Relaxed structures: P63/mmc InGaO3(0001) on P42/mnm SnO2(101)

6 cells of InGaO3(0001) on 2 of SnO2(101), with [01-10] along [10-1]; the film is strained by −0.4% and −4.6% in the plane and +2.3% along its normal. The learned potential PET-MAD placed the film on the substrate, for up to three pairs of terminations. DFT then relaxed up to 6 Å on each side of the interface, with the rest of the substrate held and the rest of the film rigid, and the same atoms of each slab alone.

The interface (18 Ga, 18 In, 110 O and 28 Sn atoms), relaxed in r2SCAN+rVV10:
174
Lattice="0 5.7317 0 -9.5039 0 0 0 0 51.2" pbc="T T F"
O -8.627 0.989 6.73
O -3.876 0.989 6.73
O -8.009 3.851 6.729
O -3.257 3.851 6.729
Sn -7.309 2.227 7.603
Sn -2.557 2.227 7.603
Sn -9.322 5.092 7.603
Sn -4.57 5.092 7.603
O -6.218 0.513 8.301
O -1.466 0.513 8.301
O -5.663 3.379 8.303
O -0.911 3.379 8.303
O -8.049 2.027 9.484
O -3.297 2.027 9.484
O -8.584 4.892 9.485
O -3.832 4.892 9.485
Sn -7.097 0.357 10.21
Sn -2.345 0.357 10.21
Sn -4.784 3.222 10.21
Sn -0.032 3.222 10.21
O -5.679 1.568 11.031
O -0.927 1.568 11.031
O -6.204 4.433 11.029
O -1.452 4.433 11.029
O -8.052 0.232 12.058
O -3.3 0.232 12.058
O -8.58 3.098 12.058
O -3.828 3.098 12.058
Sn -4.752 1.436 12.87
Sn 0 1.436 12.87
Sn -7.128 4.302 12.87
Sn -2.376 4.302 12.87
O -6.204 2.64 13.682
O -1.452 2.64 13.682
O -5.676 5.506 13.682
O -0.923 5.506 13.682
O -8.58 1.306 14.715
O -3.828 1.306 14.715
O -8.052 4.172 14.715
O -3.3 4.172 14.715
Sn -7.128 2.51 15.527
Sn -2.376 2.51 15.527
Sn -4.752 5.376 15.527
Sn 0 5.376 15.527
O -6.204 0.848 16.339
O -1.452 0.848 16.339
O -5.676 3.714 16.339
O -0.923 3.714 16.339
O -8.052 2.38 17.372
O -3.3 2.38 17.372
O -8.58 5.246 17.372
O -3.828 5.246 17.372
Sn -7.128 0.718 18.184
Sn -2.376 0.718 18.184
Sn -4.752 3.584 18.184
Sn 0 3.584 18.184
O -5.676 1.922 18.996
O -0.923 1.922 18.996
O -6.204 4.788 18.996
O -1.452 4.788 18.996
O -3.328 0.54 19.991
O -8.079 0.589 20.017
O -3.79 3.396 19.982
O -8.58 3.473 20.032
Sn -4.73 1.774 20.841
Sn -0.002 1.819 20.839
Sn -2.388 4.627 20.81
Sn -7.125 4.701 20.855
O -6.208 3.013 21.591
O -5.713 0.188 21.722
O -1.025 0.199 21.68
O -1.365 3.062 21.731
O -3.402 4.427 22.537
O -8.522 1.562 22.648
O -3.666 1.591 22.596
O -8.113 4.529 22.69
Sn -7.092 2.813 23.419
Sn -0.084 5.72 23.439
Sn -2.447 2.941 23.538
Sn -4.682 0.003 23.561
O -5.7 4.115 24.231
O -5.854 1.455 24.403
O -0.928 4.161 24.41
O -1.043 1.485 24.579
O -3.359 5.296 24.952
O -7.854 2.893 25.208
O -3.4 2.45 25.265
Ga -5.206 2.893 25.54
Ga -0.074 2.891 25.522
Ga -2.842 0.832 26.079
O -5.851 3.274 27.237
O -7.67 0.474 27.329
O -1.477 0.56 27.346
O -9.407 3.289 27.322
O -4.303 0.59 27.408
O -2.874 3.337 27.664
In -7.622 2.35 28.318
In -6.045 5.272 28.299
In -9.212 5.265 28.389
In -4.447 2.383 28.673
In -1.323 2.382 28.665
In -2.895 5.181 28.665
O -7.613 4.204 29.443
O -9.203 1.393 29.568
O -6.082 1.388 29.562
O -4.591 4.32 29.626
O -1.191 4.328 29.634
O -2.874 1.336 29.694
Ga -9.219 1.431 31.574
Ga -6.051 1.431 31.574
Ga -2.883 1.431 31.574
O -7.635 2.419 31.575
O -4.467 2.419 31.575
O -1.299 2.419 31.575
Ga -7.635 4.297 31.574
Ga -4.467 4.297 31.574
Ga -1.299 4.297 31.574
O -9.219 5.285 31.575
O -6.051 5.285 31.575
O -2.883 5.285 31.575
O -9.221 1.405 33.553
O -6.053 1.405 33.553
O -2.885 1.405 33.553
O -7.637 4.271 33.553
O -4.469 4.271 33.553
O -1.301 4.271 33.553
In -7.636 2.378 34.65
In -4.468 2.378 34.65
In -1.3 2.378 34.65
In -9.22 5.244 34.65
In -6.053 5.244 34.65
In -2.884 5.244 34.65
O -7.637 0.484 35.748
O -4.469 0.484 35.748
O -1.301 0.484 35.748
O -9.221 3.35 35.748
O -6.053 3.35 35.748
O -2.885 3.35 35.748
Ga -7.631 0.456 37.727
Ga -4.463 0.456 37.727
Ga -1.296 0.456 37.727
O -7.631 2.334 37.724
O -4.463 2.334 37.724
O -1.295 2.334 37.724
Ga -9.215 3.322 37.727
Ga -6.047 3.322 37.727
Ga -2.88 3.322 37.727
O -9.215 5.2 37.724
O -6.047 5.2 37.724
O -2.879 5.2 37.724
O -7.631 0.496 39.657
O -4.463 0.496 39.657
O -1.295 0.496 39.657
O -9.215 3.351 39.753
O -6.047 3.351 39.753
O -2.879 3.351 39.753
In -9.215 5.275 40.7
In -6.047 5.275 40.7
In -2.879 5.275 40.7
In -7.631 2.341 40.899
In -4.463 2.341 40.899
In -1.295 2.341 40.899
O -9.215 1.339 41.883
O -6.047 1.339 41.883
O -2.879 1.339 41.883
O -7.63 4.352 41.945
O -4.463 4.352 41.945
O -1.294 4.352 41.945
Ga -7.63 4.942 43.678
Ga -4.463 4.942 43.678
Ga -1.294 4.942 43.678
O -9.214 5.049 44.466
O -6.046 5.049 44.466
O -2.878 5.049 44.466

The strained slab of P63/mmc InGaO3(0001) alone (18 Ga, 18 In and 54 O atoms), relaxed in r2SCAN+rVV10:
90
Lattice="0 5.7317 0 -9.5039 0 0 0 0 33.6" pbc="T T F"
O -7.629 2.502 7.018
O -4.461 2.502 7.018
O -1.293 2.502 7.018
Ga -9.213 2.592 7.801
Ga -6.045 2.592 7.801
Ga -2.877 2.592 7.801
O -9.214 3.271 9.505
O -6.046 3.271 9.505
O -2.878 3.271 9.505
O -7.631 0.565 9.552
O -4.463 0.565 9.553
O -1.295 0.565 9.552
In -9.215 5.283 10.54
In -6.047 5.283 10.54
In -2.879 5.283 10.54
In -7.63 2.354 10.758
In -4.463 2.355 10.758
In -1.294 2.355 10.758
O -7.631 4.279 11.695
O -4.463 4.28 11.695
O -1.295 4.279 11.696
O -9.215 1.391 11.791
O -6.047 1.391 11.791
O -2.879 1.391 11.791
Ga -9.214 1.432 13.723
Ga -6.046 1.432 13.723
Ga -2.878 1.432 13.723
O -7.63 2.42 13.724
O -4.462 2.42 13.724
O -1.294 2.42 13.724
Ga -7.63 4.298 13.723
Ga -4.462 4.298 13.723
Ga -1.294 4.298 13.723
O -9.214 5.286 13.724
O -6.046 5.286 13.724
O -2.878 5.286 13.724
O -9.216 1.406 15.701
O -6.048 1.406 15.701
O -2.88 1.406 15.701
O -7.632 4.272 15.701
O -4.464 4.272 15.701
O -1.296 4.272 15.701
In -7.631 2.379 16.799
In -4.463 2.379 16.799
In -1.296 2.379 16.799
In -9.215 5.244 16.799
In -6.047 5.244 16.799
In -2.88 5.244 16.799
O -7.632 0.485 17.897
O -4.464 0.485 17.897
O -1.296 0.485 17.897
O -9.216 3.351 17.897
O -6.048 3.351 17.897
O -2.88 3.351 17.897
Ga -7.627 0.457 19.875
Ga -4.458 0.457 19.875
Ga -1.291 0.457 19.875
O -7.626 2.335 19.873
O -4.458 2.335 19.873
O -1.29 2.335 19.873
Ga -9.21 3.323 19.875
Ga -6.043 3.323 19.875
Ga -2.875 3.323 19.875
O -9.21 5.201 19.873
O -6.042 5.201 19.873
O -2.874 5.201 19.873
O -7.626 0.497 21.806
O -4.458 0.497 21.806
O -1.29 0.497 21.806
O -9.21 3.352 21.901
O -6.042 3.352 21.901
O -2.874 3.352 21.901
In -9.21 5.276 22.848
In -6.042 5.276 22.848
In -2.874 5.276 22.848
In -7.626 2.342 23.048
In -4.458 2.342 23.048
In -1.29 2.342 23.048
O -9.21 1.34 24.031
O -6.042 1.34 24.031
O -2.874 1.34 24.031
O -7.625 4.353 24.094
O -4.457 4.353 24.094
O -1.289 4.353 24.094
Ga -7.625 4.943 25.826
Ga -4.457 4.943 25.826
Ga -1.289 4.943 25.826
O -9.209 5.049 26.614
O -6.041 5.049 26.614
O -2.873 5.049 26.614
